Relaxed structures from a DFT study of Al on Si's site at the 30° Shockley partial in Si (Fd-3m)

They can include metastable forms and reference structures, such as a clean host or a free molecule. Learned potentials proposed many of the starting structures, and made any amorphous part.

The defect in the dipole's cell (AlSi575, charge -1), relaxed in r2SCAN:
576
Lattice="20.5541 -18.8822 0.9265 19.5229 18.8822 -0.7957 0 0 15.3992" pbc="T T T"
Si 11.992 9.031 -0.319
Si 27.567 9.826 -0.266
Si 16.501 5.888 -0.151
Si 25.385 6.668 -0.175
Si 25.363 9.018 -0.184
Si 14.234 9.808 -0.201
Si 14.26 12.174 -0.181
Si 16.552 3.531 -0.085
Si 23.23 3.528 -0.071
Si 23.175 5.881 -0.124
Si 18.727 6.667 -0.123
Si 18.707 9.023 -0.139
Si 20.931 9.806 -0.134
Si 20.939 12.163 -0.106
Si 23.159 12.949 -0.132
Si 16.502 12.953 -0.116
Si 23.194 15.305 -0.066
Si 21.021 2.74 -0.046
Si 16.56 15.313 -0.045
Si 18.804 16.106 -0.016
Si 12.38 -0.411 0.14
Si 18.915 -0.398 0.081
Si 14.552 0.389 0.067
Si 21.12 0.386 0.061
Si 12.422 -2.779 0.265
Si 25.753 -2.748 0.255
Si 28.085 -6.663 0.404
Si 10.288 -6.035 0.435
Si 10.284 -3.727 0.435
Si 30.318 -3.449 0.443
Si 30.321 -5.837 0.507
Si 8.047 -6.726 0.554
Si 5.878 -2.772 0.67
Si 32.592 -2.716 0.82
Si 5.955 -0.391 0.847
Si 3.791 0.409 0.939
Si 39.567 -0.409 1.07
Si 37.381 0.395 1.121
Si 4.064 2.764 1.162
Si 6.332 3.53 1.243
Si 32.819 -0.371 1.26
Si 6.377 5.895 1.319
Si 33.115 3.602 1.425
Si 33.131 5.942 1.475
Si 8.626 6.648 1.518
Si 30.9 2.882 1.648
Si 28.693 6.736 1.619
Si 28.683 9.069 1.638
Si 10.876 9.841 1.58
Si 9.188 -0.624 1.715
Si 10.95 2.694 1.68
Si 13.137 5.88 1.68
Si 26.503 5.897 1.742
Si 15.358 9.028 1.736
Si 13.174 3.517 1.762
Si 26.549 3.543 1.79
Si 19.843 5.88 1.811
Si 15.369 6.666 1.759
Si 22.061 6.663 1.801
Si 22.038 9.016 1.788
Si 17.591 9.809 1.783
Si 24.254 9.799 1.75
Si 24.254 12.148 1.775
Si 17.608 12.168 1.811
Si 19.838 12.952 1.829
Si 17.681 2.743 1.863
Si 24.349 2.745 1.857
Si 19.898 3.525 1.868
Si 19.89 15.309 1.9
Si 22.115 16.106 1.883
Si 15.596 -0.4 2.041
Si 22.261 -0.401 1.985
Si 28.821 -0.376 1.951
Si 11.247 0.368 2.036
Si 17.801 0.391 2.003
Si 24.461 0.389 1.952
Si 17.965 -16.116 2.093
Si 20.19 -15.32 2.077
Si 20.24 -12.963 2.15
Si 20.176 -3.537 2.114
Si 15.725 -2.753 2.128
Si 22.393 -2.754 2.12
Si 15.819 -12.16 2.202
Si 22.469 -12.178 2.167
Si 15.82 -9.811 2.229
Si 22.486 -9.819 2.197
Si 18.035 -9.028 2.192
Si 24.718 -9.04 2.244
Si 18.014 -6.675 2.18
Si 24.708 -6.678 2.223
Si 13.57 -5.905 2.243
Si 20.231 -5.891 2.17
Si 13.527 -3.552 2.192
Si 26.901 -3.525 2.221
Si 30.886 0.618 2.25
Si 11.387 -9.063 2.349
Si 26.939 -5.889 2.302
Si 9.17 -2.884 2.327
Si 29.126 -2.703 2.303
Si 29.201 -9.852 2.403
Si 11.375 -6.726 2.371
Si 31.449 -6.659 2.464
Si 6.942 -5.954 2.499
Si 6.961 -3.616 2.545
Si 33.699 -5.903 2.658
Si 33.741 -3.537 2.728
Si 7.259 0.366 2.696
Si 36.012 -2.773 2.812
Si 2.728 -0.407 2.86
Si 0.541 0.398 2.911
Si 36.293 -0.417 3.03
Si 34.124 0.381 3.11
Si 7.478 2.707 3.15
Si 34.197 2.762 3.303
Si 32.027 6.713 3.422
Si 9.748 3.434 3.536
Si 29.793 3.718 3.545
Si 9.753 5.825 3.477
Si 29.785 6.028 3.546
Si 11.993 9.03 3.533
Si 11.989 6.649 3.578
Si 14.232 9.814 3.648
Si 27.577 9.821 3.588
Si 14.318 2.736 3.728
Si 27.654 2.77 3.718
Si 16.496 5.882 3.7
Si 23.181 5.883 3.725
Si 18.722 6.664 3.728
Si 25.391 6.675 3.674
Si 18.707 9.022 3.711
Si 25.367 9.025 3.666
Si 20.931 9.806 3.716
Si 14.253 12.183 3.671
Si 20.946 12.164 3.743
Si 16.496 12.954 3.738
Si 23.168 12.95 3.717
Si 21.026 2.742 3.803
Si 16.545 3.525 3.767
Si 23.234 3.529 3.779
Si 16.548 15.314 3.813
Si 23.217 15.308 3.78
Si 18.789 16.106 3.837
Si 18.949 -0.397 3.922
Si 25.523 -0.397 3.919
Si 14.439 0.386 3.949
Si 21.15 0.388 3.904
Si 27.699 0.401 3.852
Si 21.278 -16.115 3.995
Si 16.882 -15.317 4.042
Si 23.519 -15.321 4.021
Si 19.054 -2.75 4.028
Si 12.226 -0.428 4.047
Si 16.915 -12.96 4.109
Si 23.576 -12.962 4.095
Si 19.135 -12.174 4.084
Si 19.144 -9.817 4.114
Si 21.368 -9.034 4.118
Si 21.35 -6.677 4.104
Si 16.901 -5.893 4.105
Si 23.575 -5.897 4.133
Si 16.847 -3.54 4.053
Si 23.525 -3.541 4.068
Si 12.415 -2.774 4.123
Si 25.745 -2.745 4.109
Si 25.818 -12.186 4.161
Si 12.507 -9.837 4.244
Si 25.844 -9.819 4.183
Si 14.711 -9.03 4.164
Si 14.691 -6.681 4.156
Si 28.084 -9.038 4.3
Si 28.093 -6.658 4.253
Si 10.244 -5.913 4.293
Si 10.225 -3.553 4.3
Si 30.343 -3.449 4.29
Si 8.042 -6.718 4.409
Si 30.332 -5.838 4.351
Si 5.919 -2.79 4.513
Si 6.138 -0.429 4.636
Si 32.631 -2.733 4.653
Si 3.933 0.392 4.744
Si 30.936 0.614 4.713
Si 39.501 -0.408 4.95
Si 32.992 -0.401 5.011
Si 37.31 0.394 5.011
Si 4.085 2.756 5.002
Si 6.347 3.521 5.076
Si 6.386 5.889 5.16
Si 33.134 3.609 5.253
Si 33.138 5.947 5.324
Si 30.931 2.867 5.376
Si 8.632 6.648 5.363
Si 10.875 9.844 5.43
Si 10.923 2.681 5.545
Si 13.127 5.869 5.534
Si 28.694 6.728 5.506
Si 28.684 9.063 5.504
Si 13.159 3.502 5.616
Si 26.544 3.545 5.645
Si 26.499 5.898 5.596
Si 15.362 6.659 5.608
Si 22.062 6.663 5.649
Si 15.356 9.022 5.583
Si 22.037 9.016 5.637
Si 17.59 9.805 5.632
Si 24.252 9.797 5.602
Si 24.249 12.145 5.631
Si 28.99 -0.353 5.704
Si 17.685 2.745 5.71
Si 24.345 2.745 5.712
Si 19.901 3.527 5.717
Si 19.845 5.881 5.659
Si 17.611 12.164 5.658
Si 19.841 12.951 5.675
Si 19.895 15.309 5.742
Si 22.124 16.107 5.723
Si 15.63 -0.401 5.847
Si 17.824 0.392 5.827
Si 24.437 0.39 5.836
Si 20.182 -15.319 5.933
Si 22.242 -0.402 5.856
Si 17.955 -16.117 5.952
Si 20.235 -12.961 6.002
Si 15.824 -12.157 6.049
Si 22.465 -12.173 6.02
Si 22.487 -9.814 6.047
Si 18.037 -9.026 6.043
Si 18.013 -6.674 6.033
Si 20.229 -5.891 6.023
Si 13.533 -3.556 6.041
Si 20.174 -3.537 5.966
Si 15.73 -2.755 5.97
Si 22.39 -2.755 5.973
Si 11.09 0.349 5.987
Si 15.821 -9.808 6.079
Si 24.721 -9.032 6.096
Si 24.716 -6.669 6.072
Si 13.575 -5.909 6.085
Si 26.951 -5.876 6.149
Si 26.92 -3.507 6.068
Si 29.158 -2.687 6.141
Si 11.387 -9.068 6.173
Si 11.378 -6.732 6.172
Si 29.202 -9.851 6.252
Si 31.446 -6.655 6.318
Si 9.144 -2.873 6.306
Si 6.934 -5.954 6.356
Si 6.942 -3.618 6.426
Si 33.694 -5.899 6.516
Si 33.733 -3.531 6.598
Si 35.997 -2.766 6.673
Si 2.785 -0.405 6.652
Si 0.594 0.398 6.715
Si 7.094 0.395 6.651
Si 36.172 -0.402 6.92
Si 9.143 -0.621 6.962
Si 33.969 0.413 7.017
Si 7.449 2.725 7.021
Si 34.16 2.778 7.164
Si 9.746 5.831 7.331
Si 32.028 6.714 7.272
Si 9.733 3.443 7.393
Si 29.853 3.556 7.38
Si 29.825 5.913 7.383
Si 11.984 6.651 7.429
Si 11.992 9.031 7.382
Si 27.565 9.829 7.434
Si 16.5 5.888 7.549
Si 25.385 6.667 7.528
Si 25.363 9.017 7.517
Si 14.234 9.808 7.495
Si 14.259 12.173 7.515
Si 27.843 0.414 7.645
Si 14.332 2.737 7.575
Si 27.665 2.763 7.56
Si 16.551 3.532 7.615
Si 23.231 3.528 7.632
Si 23.174 5.881 7.576
Si 18.726 6.667 7.578
Si 18.707 9.024 7.562
Si 20.93 9.806 7.567
Si 20.938 12.163 7.595
Si 23.158 12.949 7.569
Si 16.501 12.953 7.583
Si 23.193 15.306 7.634
Si 25.63 -0.392 7.731
Si 21.022 2.74 7.655
Si 16.558 15.313 7.658
Si 18.802 16.107 7.681
Si 21.289 -16.116 7.838
Si 12.379 -0.411 7.84
Si 18.913 -0.398 7.782
Si 14.55 0.389 7.768
Si 21.118 0.385 7.763
Si 16.861 -15.32 7.897
Si 23.529 -15.323 7.861
Si 23.581 -12.963 7.938
Si 19.129 -12.175 7.936
Si 16.84 -3.538 7.904
Si 23.533 -3.534 7.914
Si 19.048 -2.751 7.879
Si 16.907 -12.962 7.962
Si 25.824 -12.192 8.005
Si 19.145 -9.818 7.964
Si 25.846 -9.823 8.03
Si 14.706 -9.034 8.015
Si 21.369 -9.032 7.969
Si 14.681 -6.684 8.008
Si 21.355 -6.675 7.953
Si 16.892 -5.892 7.957
Si 23.581 -5.892 7.981
Si 12.422 -2.778 7.965
Si 25.759 -2.742 7.955
Si 12.492 -9.822 8.094
Si 28.084 -9.038 8.148
Si 28.09 -6.657 8.104
Si 10.288 -6.035 8.135
Si 10.284 -3.727 8.136
Si 30.325 -5.831 8.205
Si 30.332 -3.439 8.15
Si 8.046 -6.723 8.254
Si 5.877 -2.771 8.371
Si 32.607 -2.717 8.523
Si 5.953 -0.39 8.548
Si 3.789 0.41 8.639
Si 39.564 -0.408 8.759
Si 37.377 0.396 8.809
Si 32.84 -0.374 8.94
Si 4.064 2.764 8.862
Si 6.332 3.53 8.942
Si 6.377 5.895 9.018
Si 33.11 3.6 9.131
Si 33.131 5.939 9.178
Si 8.626 6.649 9.217
Si 30.902 2.863 9.341
Si 28.7 6.724 9.308
Si 28.685 9.059 9.329
Si 10.875 9.845 9.279
Si 9.187 -0.624 9.417
Si 10.95 2.695 9.38
Si 13.136 5.881 9.38
Si 26.509 5.89 9.44
Si 15.357 9.03 9.436
Si 13.174 3.517 9.462
Si 26.561 3.534 9.5
Si 19.844 5.88 9.511
Si 15.368 6.668 9.458
Si 22.062 6.663 9.502
Si 22.038 9.016 9.488
Si 17.589 9.81 9.483
Si 24.254 9.798 9.451
Si 24.254 12.148 9.475
Si 17.605 12.17 9.512
Si 19.835 12.954 9.529
Si 28.85 -0.366 9.643
Si 24.479 0.388 9.644
Si 17.681 2.743 9.563
Si 24.358 2.743 9.555
Si 19.899 3.525 9.569
Si 19.886 15.311 9.6
Si 22.112 16.107 9.583
Si 15.597 -0.4 9.741
Si 22.274 -0.4 9.678
Si 11.246 0.368 9.737
Si 17.802 0.391 9.704
Si 17.961 -16.116 9.796
Si 20.187 -15.32 9.777
Si 20.239 -12.963 9.849
Si 20.179 -3.536 9.812
Si 15.725 -2.754 9.828
Si 22.396 -2.753 9.819
Si 15.818 -12.16 9.903
Si 22.468 -12.178 9.866
Si 15.82 -9.811 9.928
Si 22.487 -9.819 9.896
Si 18.036 -9.027 9.891
Si 24.719 -9.038 9.944
Si 18.015 -6.674 9.879
Si 24.711 -6.676 9.922
Si 13.57 -5.906 9.942
Si 20.232 -5.89 9.869
Si 13.527 -3.553 9.892
Si 26.908 -3.52 9.92
Si 30.925 0.604 9.898
Si 11.387 -9.066 10.048
Si 26.941 -5.884 10.002
Si 9.17 -2.884 10.027
Si 29.13 -2.693 10.005
Si 29.2 -9.851 10.102
Si 11.375 -6.728 10.07
Si 31.448 -6.654 10.166
Si 6.941 -5.955 10.2
Si 6.961 -3.616 10.246
Si 33.701 -5.909 10.355
Si 33.746 -3.549 10.431
Si 7.258 0.366 10.397
Si 36.012 -2.768 10.514
Si 2.719 -0.406 10.558
Si 0.529 0.398 10.61
Si 36.3 -0.412 10.72
Si 34.134 0.371 10.807
Si 7.478 2.707 10.85
Si 34.183 2.754 11.013
Si 32.026 6.712 11.124
Si 9.748 3.434 11.236
Si 9.753 5.826 11.177
Si 29.784 6.017 11.236
Si 11.992 9.032 11.232
Si 29.81 3.71 11.253
Si 11.988 6.651 11.278
Si 14.231 9.816 11.349
Si 27.582 9.812 11.284
Si 14.319 2.736 11.428
Si 27.673 2.754 11.424
Si 16.495 5.883 11.399
Si 23.185 5.88 11.423
Si 18.722 6.665 11.427
Si 25.397 6.671 11.372
Si 18.706 9.023 11.41
Si 25.369 9.021 11.364
Si 20.931 9.807 11.415
Si 14.25 12.185 11.374
Si 20.944 12.165 11.442
Si 16.493 12.957 11.44
Si 23.167 12.951 11.416
Si 21.03 2.741 11.502
Si 16.545 3.526 11.467
Si 23.24 3.526 11.477
Si 16.544 15.317 11.516
Si 23.215 15.309 11.479
Si 18.786 16.108 11.539
Si 18.957 -0.396 11.619
Si 25.542 -0.395 11.611
Si 14.439 0.386 11.648
Si 21.161 0.388 11.599
Si 27.726 0.383 11.57
Si 21.274 -16.116 11.694
Si 16.868 -15.32 11.744
Si 23.516 -15.322 11.72
Si 19.057 -2.75 11.727
Si 12.227 -0.429 11.746
Si 16.914 -12.962 11.81
Si 23.574 -12.963 11.794
Si 19.133 -12.175 11.783
Si 19.144 -9.817 11.813
Si 21.367 -9.034 11.817
Si 21.35 -6.677 11.802
Si 16.902 -5.892 11.805
Si 23.575 -5.898 11.831
Si 16.849 -3.539 11.752
Si 23.528 -3.541 11.765
Si 12.415 -2.775 11.822
Si 25.747 -2.746 11.809
Si 25.817 -12.187 11.86
Si 12.508 -9.839 11.942
Si 25.843 -9.82 11.882
Si 14.712 -9.03 11.863
Si 14.693 -6.681 11.855
Si 28.083 -9.038 11.999
Si 28.092 -6.658 11.953
Si 10.245 -5.915 11.992
Si 10.225 -3.555 11.999
Si 30.343 -3.436 11.998
Si 8.045 -6.725 12.107
Si 30.328 -5.827 12.051
Si 5.918 -2.791 12.213
Si 6.133 -0.429 12.335
Si 32.644 -2.743 12.353
Si 3.927 0.392 12.443
Al 30.94 0.589 12.437
Si 33.067 -0.447 12.712
Si 39.492 -0.406 12.654
Si 37.298 0.393 12.717
Si 4.083 2.756 12.701
Si 6.346 3.52 12.776
Si 6.385 5.889 12.859
Si 33.12 3.627 12.957
Si 33.151 5.957 13.023
Si 30.926 2.904 13.113
Si 8.63 6.648 13.063
Si 10.874 9.846 13.129
Si 10.923 2.681 13.244
Si 13.127 5.87 13.233
Si 28.699 6.721 13.203
Si 28.687 9.056 13.203
Si 13.159 3.502 13.316
Si 26.55 3.541 13.34
Si 26.503 5.894 13.295
Si 15.362 6.661 13.308
Si 22.064 6.662 13.347
Si 15.356 9.024 13.284
Si 22.038 9.015 13.335
Si 17.589 9.805 13.332
Si 24.254 9.796 13.3
Si 24.25 12.145 13.329
Si 17.686 2.744 13.408
Si 24.351 2.743 13.412
Si 19.903 3.526 13.415
Si 19.847 5.881 13.358
Si 17.61 12.165 13.357
Si 19.84 12.952 13.375
Si 19.894 15.31 13.442
Si 22.123 16.108 13.423
Si 15.633 -0.401 13.546
Si 28.956 -0.387 13.471
Si 17.828 0.392 13.524
Si 24.449 0.388 13.532
Si 20.177 -15.322 13.633
Si 22.251 -0.401 13.555
Si 17.949 -16.119 13.651
Si 20.232 -12.964 13.702
Si 22.461 -12.178 13.719
Si 15.831 -12.145 13.748
Si 22.481 -9.82 13.746
Si 18.041 -9.021 13.743
Si 18.016 -6.67 13.733
Si 20.232 -5.889 13.722
Si 13.534 -3.557 13.74
Si 20.177 -3.535 13.665
Si 15.731 -2.755 13.669
Si 22.393 -2.754 13.671
Si 11.09 0.349 13.686
Si 15.827 -9.8 13.779
Si 24.713 -9.042 13.795
Si 24.705 -6.683 13.771
Si 13.575 -5.909 13.784
Si 26.935 -5.896 13.849
Si 26.904 -3.537 13.769
Si 29.122 -2.711 13.847
Si 11.388 -9.07 13.872
Si 11.379 -6.733 13.871
Si 29.201 -9.852 13.95
Si 31.443 -6.653 14.016
Si 9.144 -2.874 14.005
Si 6.936 -5.958 14.054
Si 6.943 -3.621 14.124
Si 33.691 -5.899 14.224
Si 33.73 -3.533 14.299
Si 7.093 0.395 14.349
Si 35.992 -2.762 14.377
Si 2.781 -0.405 14.354
Si 0.588 0.397 14.418
Si 36.173 -0.4 14.644
Si 9.143 -0.621 14.659
Si 33.969 0.407 14.723
Si 7.449 2.725 14.72
Si 34.155 2.775 14.853
Si 9.746 5.831 15.03
Si 32.028 6.717 14.969
Si 9.733 3.443 15.092
Si 29.841 3.582 15.089
Si 29.819 5.929 15.102
Si 11.984 6.651 15.128
Si 14.332 2.736 15.274
Si 27.662 2.762 15.263
Si 27.81 0.409 15.355
Si 21.288 -16.116 15.537
Si 25.61 -0.395 15.451
Si 16.857 -15.322 15.597
Si 23.528 -15.324 15.56
Si 23.58 -12.965 15.638
Si 19.129 -12.176 15.636
Si 16.841 -3.537 15.604
Si 23.529 -3.538 15.616
Si 19.049 -2.751 15.578
Si 16.907 -12.962 15.66
Si 25.822 -12.194 15.705
Si 19.144 -9.818 15.664
Si 25.843 -9.826 15.73
Si 14.707 -9.032 15.714
Si 21.367 -9.034 15.669
Si 14.682 -6.683 15.708
Si 21.353 -6.676 15.653
Si 16.893 -5.891 15.656
Si 23.578 -5.896 15.681
Si 12.493 -9.82 15.794
Si 28.082 -9.042 15.849
